Ru2CdAl3 (Cmmm)

This crystal was modelled from Ru2AuAl3 (Cmmm; itself a constructed crystal) by replacing Au by Cd.

How was it computed?
Structure relaxed by r2SCAN in our DFT code. Relaxed separately: PBEsol (our DFT code).

Computing times, on virtual CPUs of a shared AMD EPYC server
Method | k-points | One run
r2SCAN (our DFT code) | 9×9×11 | 56 s on 1 CPU
PBEsol (our DFT code) | 9×9×11 | 38 s on 1 CPU
r2SCAN-L (VASP) | 9×9×11 | not given
LAK (VASP) | 9×9×11 | not given
HSE06 (our DFT code) | 7×7×9 | 42 s on 4 CPUs
PBEsol+DMFT (w2dynamics) | 12×8×8 | not given
One run is the wall time to compute the 6-atom cell from scratch, at fixed geometry with those k-points, plus any analysis of its bands, orbitals and charges, which differs between methods. DMFT's k-points and times are for primitive cells, which can have fewer atoms, and one run covers its bands and all the iterations of its loop.

The plasma energy is the unscreened one, from the bands' slopes on the Fermi surface, which was sampled on a fine grid of its own, and not on the k-mesh. It is not the plasmon's energy, which is shifted by transitions between bands. Among metals that have been measured, Drude fits to optical data mostly come within 10% of such values for simple and noble metals. They are up to about 40% lower for transition metals and their compounds, and lower still for strongly correlated ones. The mean over directions is a root mean square. The product ρλ of resistivity and mean free path follows from the Fermi surface alone, which was sampled on a fine grid of its own, and not on the k-mesh. It assumes one mean free path λ for all electrons, and gives neither ρ nor λ by itself. The smaller it is, the less resistivity a thin film's or wire's surfaces add. As a guide to real films it is rough: among metals that have been measured, fits to resistivity against thickness match it for some, and are larger for most, at times tenfold. The mean over directions is a harmonic one.

Where are the atoms?
{"space_group": "Cmmm (No. 65)", "abc_angstrom": [4.31, 13.05, 3.091], "angles": [90, 90, 90], "sites": [["Al", "2c", 0, 0.5, 0.5], ["Al", "4j", 0, 0.1843, 0.5], ["Ru", "4i", 0, 0.3408, 0], ["Cd", "2a", 0, 0, 0]]}

What does the calculation predict?
Property | r2SCAN | PBEsol
Formation energy (eV/atom) | −0.441 | −0.390
Volume per atom (Å³) | 14.49 | 14.38
Drude plasma energy (mean over directions), in eV | 4.45 | 4.46
Resistivity times mean free path, ρλ (mean over directions), in 10⁻¹⁶ Ω m² | 15.6 | 14.7

It has no band gap in r2SCAN. It has none in HSE06 either. Dynamical mean-field theory (PBEsol+DMFT in w2dynamics; U = 4.7 eV and J = 0.62 eV on Ru d) describes the paramagnet at 600 K. Such results depend on U and J. The paramagnet is a Fermi liquid. It has a mass enhancement of 1.1 and no large unscreened d moment.

What is known of its stability?
At 0 K, PBEsol finds it unstable against strain, though PBEsol in the program VASP finds no imaginary vibration at the zone centre.